Relaxed structures from a DFT study of these cases:
- an O vacancy with added N near the interface of amorphous Al2O3 on amorphous InGa3Zn2O8
- an O vacancy near the interface of amorphous Al2O3 on amorphous InGa3Zn2O8

They can include metastable forms and reference structures, such as a clean host or a free molecule. Learned potentials proposed many of the starting structures, and made any amorphous part.

A periodic cell (Al52Ga30In10NO157Zn20, charge +1), relaxed in r2SCAN:
270
Lattice="11 0 0 0 11 0 0 0 25.3497" pbc="T T T"
Ga 8.424 3.828 0.252
O 7.905 9.388 0.258
O 0.31 9.902 0.282
In 2.563 3.853 0.422
Zn 7.573 0.336 0.75
Zn 3.657 0.673 0.684
Ga 3.836 7.109 0.721
Ga 9.617 9.105 0.964
Ga 5.719 5.057 1.095
O 5.845 3.083 1.214
O 3.87 5.282 1.16
O 8.941 5.406 1.222
N 5.657 7.331 1.188
In 10.941 6.135 1.272
O 1.375 7.867 1.452
O 9.053 2.751 1.623
O 2.973 2.255 1.691
Zn 10.998 2.842 1.711
O 0.388 0.937 1.778
O 3.352 10.129 1.808
Zn 1.454 10.022 1.952
O 2.639 7.486 2.087
O 6.288 0.299 2.234
O 9 10.56 2.16
O 9.857 7.791 2.328
O 0.785 4.465 2.351
Ga 6.058 2.05 2.675
O 6.203 5.319 2.898
Zn 8.446 6.313 2.933
Ga 5.866 7.203 3.103
Ga 10.253 0.414 3.218
Zn 8.774 3.588 3.315
Ga 2.807 2.112 3.486
In 7.352 9.951 3.5
Ga 3.902 10.152 3.519
O 7.477 7.899 3.552
O 0.35 9.88 3.633
O 4.647 2.547 3.87
Zn 4.762 4.616 3.939
O 7.295 2.449 3.958
O 0.83 6.697 3.978
Ga 10.678 8.116 3.974
Ga 1.197 4.819 4.127
Zn 2.737 7.13 4.139
O 2.825 0.467 4.225
O 9.993 1.911 4.296
O 8.85 5.119 4.407
O 5.45 9.762 4.376
O 1.69 2.968 4.602
O 3.054 5.201 4.634
O 4.878 7.174 4.731
O 2.96 8.947 4.79
O 8.694 10.713 4.941
Zn 1.589 10.323 5.14
Ga 8.282 1.526 5.25
Ga 5.446 2.472 5.593
O 5.872 4.268 5.649
O 10.044 8.055 5.668
Ga 4.572 8.821 5.839
Zn 10.653 2.946 5.926
O 0.511 4.704 5.895
O 6.601 1.137 6.093
In 7.798 4.949 6.269
Zn 4.768 5.979 6.292
O 8.73 2.837 6.545
In 2.415 3.883 6.55
Zn 10.725 6.356 6.584
O 3.991 2.428 6.739
In 9.106 9.587 6.724
O 0.605 10.286 6.733
O 4.465 10.432 6.885
O 7.063 9.18 7.154
Ga 6.232 10.799 7.346
O 0.924 2.485 7.473
O 9.187 5.754 7.507
O 6.281 6.087 7.514
O 1.341 7.043 7.467
O 4.231 8.002 7.57
Zn 1.478 0.64 7.745
O 3.672 5.124 7.683
Ga 0.849 8.727 7.803
O 8.859 0.255 8.094
Ga 4.397 1.914 8.454
In 7.999 2.2 8.521
O 10.113 8.848 8.494
Ga 3.831 9.755 8.558
O 6.077 1.146 8.68
Zn 2.869 6.697 8.703
In 6.191 7.826 8.712
O 3.118 0.688 8.848
Ga 5.382 4.859 8.815
O 7.08 4.04 8.903
O 2.07 9.401 8.958
Ga 0.343 2.744 9.25
Zn 8.77 5.138 9.264
O 5.449 9.686 9.521
O 9.614 3.228 9.558
O 4.471 3.314 9.624
O 0.251 0.867 9.721
O 1.601 3.968 9.823
Ga 9.581 10.937 9.806
O 4.828 6.334 9.876
O 7.772 7.29 9.942
Ga 9.493 7.902 9.936
Zn 1.922 0.007 10.347
O 10.063 6.234 10.401
Zn 6.248 0.218 10.536
O 8.174 1.01 10.555
O 2.154 6.901 10.648
Ga 3.076 3.351 10.819
O 9.77 9.475 10.998
In 0.749 5.4 11.207
O 3.007 9.81 11.346
O 2.447 1.744 11.487
In 9.146 2.588 11.691
Zn 7.825 6.303 11.727
Ga 4.403 6.386 11.701
Ga 2.201 8.3 11.9
O 5.31 1.02 12.038
O 3.552 4.677 12.021
O 10.996 3.526 12.057
O 8.18 4.45 12.126
O 6.055 6.918 12.359
Zn 3.663 0.182 12.536
O 10.282 1.047 12.802
Ga 1.058 1.549 12.76
Ga 9.846 9.1 12.849
O 3.496 7.469 12.973
O 8.493 7.828 12.955
O 0.628 8.327 12.987
O 0.677 5.64 13.307
Ga 6.183 1.858 13.389
O 1.952 0.064 13.494
Ga 6.728 8.237 13.512
O 8.028 2.105 13.617
O 5.987 3.668 13.677
Al 0.151 4.056 13.833
Al 7.825 4.09 13.826
Zn 4.115 4.151 13.757
O 6.577 10.034 13.764
O 1.368 2.782 14.037
Al 0.728 7.068 14.276
O 9.724 10.019 14.437
Ga 9.458 0.939 14.576
O 9.538 4.021 14.588
O 7.508 5.609 14.788
Al 3.762 7.505 14.799
O 4.217 5.708 15.017
O 5.527 1.358 15.104
O 5.784 7.616 15.08
O 3.39 9.308 15.086
Al 2.022 10.478 15.127
O 2.115 6.825 15.282
O 10.357 7.286 15.328
Al 6.498 10.845 15.3
O 3.319 3.435 15.509
Al 5.892 5.791 15.624
Al 8.797 6.495 15.719
Al 1.517 2.508 15.813
O 8.09 0.373 15.908
O 10.572 1.903 15.885
O 0.845 4.293 15.887
Al 2.553 5.139 15.857
Al 9.98 8.998 15.94
O 2.338 0.946 16.049
O 0.71 9.662 16.048
O 8.3 8.217 16.091
Al 4.832 2.704 16.153
Al 9.879 3.58 16.38
O 5.868 4.129 16.483
O 5.776 9.817 16.513
Al 6.622 8.222 16.725
Al 4.107 9.37 16.719
O 9.058 5.195 16.935
O 8.177 2.881 16.963
O 4.13 7.661 17.028
O 6.742 6.38 17.18
Al 7.389 4.428 17.369
Al 8.072 1.218 17.468
O 2.663 5.309 17.606
O 4.406 1.956 17.657
O 2.979 10.199 17.674
O 1.642 2.571 17.775
Al 1.216 9.63 17.778
Al 2.781 1.033 17.911
Al 2.96 6.98 18.149
O 10.285 9.124 18.134
O 10.419 3.481 18.212
O 1.497 7.963 18.249
O 6.642 0.643 18.337
Al 1.304 4.338 18.356
O 9.453 0.815 18.507
Al 0.023 1.811 18.545
O 6.941 8.56 18.452
O 1.002 0.22 18.598
O 0.235 5.731 18.654
Al 7.353 6.856 18.915
Al 9.566 5.062 18.975
Al 10.85 7.449 18.966
O 7.61 4.789 19.099
O 9.096 6.873 19.088
Al 5.235 1.592 19.21
Al 6.491 10.096 19.355
Al 9.542 10.241 19.368
O 3.508 0.96 19.674
O 4.867 9.369 19.716
O 3.574 6.801 19.78
O 2.033 4.231 20.075
O 6.083 6.474 20.104
O 6.031 2.962 20.155
O 0.576 1.911 20.263
O 8.042 10.024 20.261
Al 1.089 0.162 20.488
O 5.832 0.5 20.629
Al 6.263 4.744 20.553
O 2.226 9.756 20.619
O 9.859 4.718 20.717
O 0.258 7.537 20.698
Al 5.013 7.837 20.655
Al 3.898 10.511 20.68
Al 3.039 5.51 20.837
O 10.533 10.344 20.794
Al 1.423 3.038 21.255
Al 6.671 1.856 21.471
O 4.484 4.686 21.494
Al 0.117 5.857 21.545
Al 1.819 8.155 21.531
O 6.312 8.517 21.773
O 1.874 6.264 21.918
O 3.685 8.134 21.908
Al 7.696 9.516 21.931
O 8.339 2.36 22
O 7.255 4.93 22.106
O 2.808 2.429 22.248
Al 8.951 4.246 22.195
O 1.116 0.41 22.293
O 0.552 4.001 22.414
O 4.035 10.903 22.507
Al 10.726 10.179 22.597
Al 4.24 3.377 22.669
O 9.87 6.047 22.809
O 9.205 9.036 22.76
O 7.221 0.055 22.885
O 5.736 2.446 22.855
O 0.936 8.852 23.048
Al 2.599 0.812 23.055
Al 8.533 1.321 23.457
Al 4.299 7.973 23.501
Al 5.501 10.786 23.549
Al 6.653 5.792 23.558
Al 9.333 7.471 23.622
O 5.094 6.472 23.829
O 10.052 0.475 23.883
O 9.371 3.788 23.97
Al 0.136 3.991 24.085
O 7.671 7.12 24.178
O 5.43 9.159 24.263
O 4.131 3.43 24.426
O 2.19 0.537 24.72
O 2.909 7.937 24.673
Al 5.798 2.57 24.767
Al 1.146 8.437 24.779
O 5.224 0.848 24.923
O 7.629 1.906 24.874
O 6.748 4.538 24.874
O 1.025 5.178 25.048
O 10.426 7.682 25.034
O 0.6 2.601 25.094
Al 0.46 0.762 25.205
Al 6.643 8.218 25.207

A periodic cell (Al52Ga30In10NO157Zn20, charge +4, net moment 1 μB), relaxed in r2SCAN:
270
Lattice="11 0 0 0 11 0 0 0 25.3497" pbc="T T T"
O 7.868 9.416 0.118
Ga 8.392 3.878 0.172
Ga 2.659 6.508 0.29
O 0.353 9.968 0.314
In 2.528 3.515 0.35
Zn 7.394 0.312 0.728
Zn 3.662 0.438 0.736
N 5.971 7.178 0.833
Ga 9.564 9.173 0.898
Ga 5.545 5.076 1.121
O 3.677 5.268 1.092
O 8.892 5.499 1.09
O 1.443 7.648 1.122
O 5.769 3.159 1.249
In 10.852 6.241 1.311
O 8.936 2.843 1.585
Zn 10.858 2.97 1.631
O 5.415 7.915 1.649
O 0.288 1.109 1.69
O 3.064 2.077 1.715
O 3.307 9.892 1.848
Zn 1.454 9.521 1.95
O 8.93 10.586 2.101
O 6.173 0.308 2.278
O 0.705 4.538 2.282
O 9.823 7.874 2.289
Ga 5.944 2.075 2.695
Zn 8.321 6.294 2.808
O 5.823 5.578 2.95
Ga 10.263 0.439 3.091
Zn 8.706 3.518 3.345
O 7.452 7.87 3.44
Ga 2.785 2.012 3.503
In 7.31 9.944 3.462
O 0.345 9.884 3.56
Ga 3.825 9.938 3.574
Ga 5.771 7.315 3.759
O 4.571 2.604 3.906
O 0.834 6.77 3.903
O 7.206 2.418 3.973
Ga 10.596 8.135 3.958
Zn 4.608 4.648 4.084
Ga 1.142 4.829 4.05
O 5.397 9.289 4.211
O 2.926 0.375 4.272
O 9.885 1.858 4.257
O 8.68 5.128 4.312
O 1.617 2.933 4.5
O 2.909 5.224 4.764
O 8.606 10.63 4.942
O 2.925 8.837 4.953
Zn 1.56 10.332 5.12
Ga 8.187 1.434 5.241
Zn 2.257 7.036 5.273
O 5.005 7.045 5.383
Ga 5.402 2.399 5.609
O 9.897 7.999 5.605
O 5.85 4.208 5.7
O 0.351 4.671 5.772
Zn 10.582 2.864 5.881
O 6.489 0.981 6.025
Ga 4.505 8.71 6.1
In 7.777 4.893 6.227
O 8.631 2.771 6.532
In 2.276 3.817 6.51
Zn 10.598 6.337 6.517
O 0.493 10.312 6.649
O 3.938 2.441 6.738
Zn 4.759 5.632 6.669
In 8.998 9.517 6.729
O 4.415 10.363 6.947
O 1.376 7.157 7.072
O 6.952 9.092 7.161
O 0.867 2.415 7.424
O 9.138 5.668 7.498
Ga 6.18 10.747 7.459
O 3.3 5.112 7.727
Ga 0.803 8.759 7.697
Zn 1.455 0.552 7.783
O 6.298 5.872 7.808
O 4.138 8.004 7.908
O 8.798 0.161 8.14
O 10.088 8.661 8.373
Ga 4.376 1.974 8.453
In 8.033 2.17 8.545
O 6.077 1.233 8.641
Ga 3.777 9.795 8.726
Zn 2.831 6.67 8.755
In 6.151 7.797 8.819
O 3.124 0.738 8.903
O 1.935 9.547 8.862
Ga 0.393 2.72 9.23
Ga 5.661 4.798 9.258
Zn 8.866 5.073 9.295
O 7.248 3.932 9.398
O 9.677 3.178 9.523
O 5.515 9.797 9.493
O 0.243 0.864 9.72
O 4.501 3.345 9.662
O 1.623 3.96 9.81
Ga 9.573 10.958 9.843
Ga 9.493 7.904 9.92
O 4.88 6.285 10.049
O 7.757 7.38 10.029
Zn 1.888 0.079 10.406
O 10.055 6.229 10.379
O 2.032 6.985 10.54
Zn 6.267 0.284 10.555
O 8.178 1.019 10.58
Ga 3.083 3.386 10.837
O 9.845 9.474 10.956
In 0.761 5.416 11.16
O 3.05 9.815 11.236
O 2.453 1.79 11.525
In 9.119 2.618 11.664
Zn 7.902 6.329 11.764
Ga 2.222 8.316 11.847
Ga 4.499 6.365 11.855
O 5.314 1.053 12.047
O 0.002 3.528 11.974
O 3.525 4.704 12.061
O 8.272 4.495 12.197
Zn 3.678 0.182 12.506
O 6.137 6.898 12.467
O 10.293 1.112 12.819
Ga 1.073 1.608 12.802
Ga 9.898 9.129 12.822
O 3.497 7.496 12.958
O 8.558 7.856 12.972
O 0.677 8.357 12.968
O 0.651 5.658 13.267
Ga 6.192 1.888 13.394
O 1.961 0.083 13.455
O 8.039 2.146 13.638
Ga 6.8 8.269 13.55
O 5.994 3.702 13.657
Al 0.06 4.077 13.678
Zn 4.11 4.135 13.777
O 6.608 10.061 13.768
Al 7.839 4.097 13.861
O 1.29 2.885 14.089
Al 0.751 7.08 14.242
O 9.752 10.051 14.409
Ga 9.468 0.97 14.582
O 9.581 4.072 14.628
O 7.532 5.598 14.839
Al 3.77 7.524 14.813
O 4.239 5.728 15.004
O 3.403 9.34 15.044
O 5.543 1.383 15.106
O 5.824 7.636 15.095
Al 2.019 10.49 15.093
O 2.122 6.811 15.261
O 10.393 7.294 15.31
Al 6.52 10.876 15.298
O 3.314 3.449 15.51
Al 5.904 5.809 15.629
Al 8.847 6.491 15.708
Al 1.484 2.518 15.849
O 8.114 0.392 15.909
O 10.58 1.922 15.922
Al 2.59 5.152 15.875
Al 9.994 9.007 15.883
O 2.327 0.954 16.02
O 0.723 9.656 16.032
Al 4.838 2.723 16.148
O 8.331 8.214 16.078
O 0.886 4.303 16.189
Al 9.918 3.612 16.41
O 5.868 4.145 16.492
O 5.805 9.845 16.52
Al 6.651 8.236 16.706
Al 4.127 9.417 16.67
O 8.199 2.919 16.942
O 9.105 5.238 16.98
O 4.125 7.7 16.95
O 6.752 6.386 17.207
Al 7.407 4.46 17.346
Al 8.09 1.257 17.455
O 4.395 1.956 17.635
O 2.72 5.354 17.62
O 2.987 10.197 17.657
O 1.639 2.52 17.802
Al 1.228 9.624 17.755
Al 2.778 1.027 17.889
Al 3.008 7.024 18.111
O 10.296 9.101 18.132
Al 1.298 4.34 18.218
O 6.653 0.685 18.334
O 10.406 3.486 18.273
O 1.506 7.952 18.263
O 6.983 8.574 18.435
O 9.46 0.828 18.499
Al 0.033 1.808 18.546
O 0.996 0.193 18.601
O 0.263 5.707 18.834
Al 7.377 6.878 18.907
Al 10.847 7.445 18.897
Al 9.558 5.029 19.026
O 7.63 4.761 19.1
Al 5.22 1.602 19.173
O 9.121 6.867 19.155
Al 6.503 10.111 19.292
Al 9.558 10.253 19.333
O 3.499 0.968 19.658
O 3.699 6.82 19.703
O 4.902 9.366 19.705
O 2.109 4.189 19.978
O 6.158 6.481 20.137
O 6.012 2.948 20.155
O 8.044 10.064 20.226
O 0.573 1.899 20.274
Al 1.116 0.159 20.465
Al 6.284 4.731 20.496
O 5.787 0.478 20.614
Al 5.057 7.84 20.643
O 2.277 9.773 20.626
Al 3.109 5.487 20.652
O 0.259 7.548 20.714
Al 3.958 10.544 20.663
O 9.773 4.705 20.83
O 10.569 10.298 20.756
Al 1.522 3.018 21.174
Al 6.622 1.808 21.447
O 4.489 4.713 21.485
Al 0.166 5.697 21.511
O 1.867 6.367 21.617
Al 1.903 8.261 21.571
O 6.331 8.51 21.807
O 3.728 8.105 21.9
Al 7.704 9.523 21.87
O 8.316 2.216 21.971
Al 8.818 3.954 22.12
O 7.235 4.807 22.073
O 2.86 2.401 22.197
O 1.116 0.413 22.283
O 0.753 4.077 22.336
O 4.02 10.899 22.515
Al 4.261 3.365 22.625
Al 10.718 10.227 22.565
O 9.225 9.032 22.667
O 7.2 0.011 22.887
O 5.724 2.388 22.853
Al 2.593 0.829 23.041
O 10.391 6.077 23.048
O 0.894 8.888 23.011
Al 8.485 1.225 23.483
Al 6.691 5.713 23.501
Al 9.478 7.473 23.51
Al 4.305 7.99 23.512
Al 5.476 10.835 23.545
O 10.049 0.473 23.884
O 9.365 3.864 23.866
Al 0.132 4.343 23.949
O 5.231 6.569 23.878
O 7.807 7.034 23.921
O 5.391 9.204 24.25
O 4.146 3.462 24.386
O 2.804 7.886 24.449
O 2.201 0.697 24.732
Al 5.786 2.593 24.779
Al 6.786 8.235 24.752
Al 1.041 8.502 24.753
O 7.598 1.912 24.856
O 6.694 4.515 24.853
O 5.224 0.846 24.974
O 0.574 2.809 25.004
O 1.261 5.305 25.031
O 10.315 7.816 25.018
Al 0.456 0.842 25.218

A periodic cell (Al52Ga30In10NO157Zn20, charge +3), relaxed in r2SCAN:
270
Lattice="11 0 0 0 11 0 0 0 25.3497" pbc="T T T"
O 7.737 9.426 0.061
Ga 8.336 3.821 0.275
O 0.305 9.896 0.314
In 2.736 3.301 0.411
Ga 2.457 6.337 0.366
Zn 7.292 0.309 0.535
Zn 3.846 0.167 0.675
N 5.953 7.235 0.758
Ga 9.439 9.138 0.843
Ga 5.559 5.129 1.075
O 3.637 5.167 1.066
O 5.791 3.176 1.211
O 8.691 5.475 1.165
In 10.661 6.182 1.229
O 1.325 7.562 1.168
O 3.243 1.844 1.733
O 9.042 2.83 1.663
O 5.555 7.957 1.661
O 0.369 1.035 1.771
Zn 10.955 2.901 1.753
O 3.263 9.764 1.89
Zn 1.4 9.409 1.959
O 8.905 10.562 2.062
O 6.115 0.3 2.178
O 0.618 4.579 2.299
O 9.743 7.848 2.252
Ga 5.891 2.058 2.644
O 5.784 5.594 2.93
Zn 8.212 6.25 2.89
Ga 10.227 0.377 3.092
Zn 8.686 3.48 3.392
In 7.26 9.946 3.365
Ga 2.791 1.934 3.495
O 7.432 7.87 3.518
O 0.296 9.818 3.571
Ga 3.761 9.891 3.611
Ga 5.723 7.337 3.741
O 4.554 2.599 3.901
Ga 10.515 8.086 3.933
O 7.165 2.351 3.952
Ga 1.117 4.842 4.04
O 0.793 6.766 3.983
Zn 4.593 4.639 4.068
O 5.367 9.297 4.207
O 2.887 0.333 4.326
O 9.87 1.79 4.29
O 1.617 2.927 4.415
O 8.638 5.085 4.37
O 2.891 5.218 4.762
O 8.536 10.581 4.91
O 2.898 8.81 5.008
Zn 1.494 10.275 5.119
Ga 8.154 1.385 5.237
Zn 2.23 7.018 5.317
O 4.982 7.039 5.38
Ga 5.398 2.384 5.589
O 9.843 7.958 5.602
O 5.824 4.195 5.693
O 0.337 4.623 5.764
Zn 10.537 2.841 5.888
O 6.467 0.968 6.053
Ga 4.504 8.695 6.124
In 7.737 4.871 6.277
O 8.6 2.734 6.536
In 2.265 3.782 6.467
Zn 10.566 6.298 6.492
O 0.426 10.285 6.648
O 3.923 2.418 6.717
Zn 4.72 5.621 6.657
In 8.936 9.477 6.705
O 4.397 10.343 6.97
O 1.328 7.125 7.108
O 6.897 9.059 7.165
O 0.851 2.39 7.41
O 9.136 5.622 7.52
Ga 6.16 10.731 7.483
O 3.26 5.088 7.711
Ga 0.742 8.736 7.698
Zn 1.427 0.519 7.76
O 6.261 5.861 7.801
O 4.101 7.979 7.93
O 8.732 0.122 8.141
Ga 4.344 1.95 8.436
O 10.031 8.644 8.375
In 8.013 2.15 8.557
O 6.046 1.222 8.659
Zn 2.757 6.636 8.746
Ga 3.746 9.769 8.741
In 6.114 7.777 8.836
O 1.892 9.532 8.84
O 3.09 0.717 8.882
Ga 0.376 2.701 9.21
Ga 5.63 4.776 9.247
Zn 8.85 5.056 9.325
O 7.224 3.921 9.364
O 5.494 9.784 9.506
O 9.667 3.166 9.55
O 4.463 3.33 9.641
O 0.204 0.843 9.698
O 1.573 3.947 9.837
Ga 9.534 10.937 9.84
Ga 9.467 7.889 9.933
O 7.731 7.362 10.029
O 4.866 6.259 10.053
Zn 1.845 0.045 10.375
O 10.024 6.218 10.417
O 1.984 6.94 10.548
Zn 6.252 0.282 10.557
O 8.163 1.02 10.584
Ga 3.053 3.371 10.828
O 9.826 9.462 10.961
In 0.705 5.373 11.229
O 3.026 9.782 11.194
O 2.432 1.75 11.47
In 9.146 2.613 11.696
Zn 7.888 6.328 11.775
Ga 2.189 8.29 11.828
Ga 4.487 6.345 11.856
O 5.296 1.051 12.048
O 0.006 3.515 12.106
O 3.529 4.673 12.059
O 8.242 4.485 12.17
Zn 3.654 0.173 12.458
O 6.119 6.912 12.462
Ga 1.042 1.571 12.743
O 10.276 1.033 12.785
Ga 9.889 9.138 12.839
O 3.48 7.492 12.936
O 8.545 7.864 12.973
O 0.658 8.347 12.971
O 0.682 5.652 13.318
O 1.955 0.043 13.416
Ga 6.197 1.874 13.392
Ga 6.791 8.281 13.548
O 8.043 2.121 13.627
O 6.01 3.692 13.649
Zn 4.128 4.092 13.766
Al 7.843 4.108 13.847
O 6.62 10.078 13.763
Al 0.18 4.067 13.89
O 1.385 2.76 14.044
Al 0.744 7.093 14.272
O 9.746 10.041 14.438
Ga 9.466 0.951 14.573
O 9.547 4.03 14.621
O 7.528 5.629 14.812
Al 3.771 7.528 14.775
O 4.232 5.726 14.966
O 3.403 9.331 15.045
O 5.556 1.393 15.115
O 5.791 7.651 15.082
Al 2.035 10.497 15.064
O 2.134 6.846 15.279
O 10.386 7.31 15.343
Al 6.526 10.885 15.3
O 3.348 3.433 15.502
Al 5.898 5.828 15.612
Al 8.823 6.521 15.718
Al 1.545 2.502 15.811
O 0.873 4.305 15.836
Al 2.576 5.136 15.8
O 8.114 0.406 15.919
O 10.579 1.911 15.911
Al 10.001 9.027 15.943
O 2.379 0.938 16.025
O 0.745 9.687 16.017
O 8.313 8.24 16.081
Al 4.864 2.726 16.17
Al 9.86 3.579 16.387
O 5.873 4.17 16.474
O 5.79 9.851 16.495
Al 6.636 8.257 16.71
Al 4.124 9.406 16.667
O 8.171 2.922 17.018
O 9.061 5.224 16.958
O 4.125 7.696 17.001
O 6.723 6.423 17.194
Al 7.371 4.484 17.381
Al 8.09 1.242 17.479
O 2.673 5.294 17.547
O 4.46 1.992 17.686
O 1.674 2.582 17.74
Al 1.265 9.683 17.733
O 3.051 10.221 17.698
Al 2.843 1.06 17.901
Al 2.898 6.976 18.018
O 10.298 9.176 18.098
O 10.464 3.522 18.183
O 1.509 8.019 18.213
Al 1.297 4.351 18.3
O 6.674 0.651 18.353
O 6.927 8.613 18.435
O 9.465 0.834 18.523
Al 0.042 1.826 18.502
O 1.045 0.248 18.568
O 0.278 5.802 18.572
Al 9.605 5.148 18.887
Al 7.362 6.927 18.923
Al 10.863 7.514 18.906
O 9.115 6.943 19.034
O 7.569 4.915 19.108
Al 5.308 1.636 19.256
Al 6.537 10.133 19.378
Al 9.556 10.251 19.371
O 3.56 0.986 19.682
O 3.528 6.738 19.658
O 4.986 9.359 19.911
O 2.009 4.234 20.037
O 0.591 1.934 20.214
O 6.122 2.993 20.18
O 6.142 6.647 20.25
O 8.061 9.921 20.292
Al 1.127 0.199 20.442
Al 4.755 7.726 20.467
Al 6.329 4.787 20.551
O 9.945 4.837 20.614
O 0.262 7.613 20.649
O 2.265 9.775 20.602
O 5.919 0.53 20.663
Al 3.927 10.562 20.69
Al 3.018 5.476 20.78
O 10.556 10.422 20.786
Al 1.411 3.044 21.232
Al 0.157 5.929 21.43
Al 6.897 1.872 21.527
O 4.509 4.745 21.451
Al 1.788 8.223 21.516
O 1.885 6.299 21.84
O 8.545 2.685 21.924
O 3.727 8.095 21.892
Al 9.071 4.399 22.117
O 7.332 5.014 22.052
Al 7.914 9.957 22.055
O 1.172 0.5 22.244
O 2.837 2.49 22.213
O 0.538 3.99 22.404
O 3.996 10.951 22.471
O 7.706 0.577 22.648
Al 4.322 3.368 22.566
Al 10.788 10.34 22.608
O 9.95 6.058 22.749
O 5.848 2.543 22.808
O 9.319 9.19 22.774
O 6.483 9.316 22.827
O 0.926 8.95 23.015
Al 2.619 0.891 23.056
Al 9.363 7.539 23.436
Al 8.825 1.758 23.474
Al 6.706 5.764 23.508
Al 5.356 10.564 23.518
Al 4.059 7.907 23.585
O 5.259 6.685 23.77
O 10.224 0.667 23.942
O 7.742 7.123 23.906
O 9.461 3.74 24.049
Al 0.23 4.019 24.094
O 4.192 3.394 24.34
O 2.574 7.609 24.416
Al 6.573 8.361 24.486
O 4.854 9.181 24.557
O 2.299 0.579 24.746
Al 5.872 2.598 24.678
Al 0.956 8.424 24.735
O 5.379 0.778 24.838
O 6.676 4.558 24.825
O 7.669 2.044 24.877
O 10.251 7.739 24.948
O 1.041 5.265 25.048
O 0.797 2.668 25.13
Al 0.553 0.748 25.295
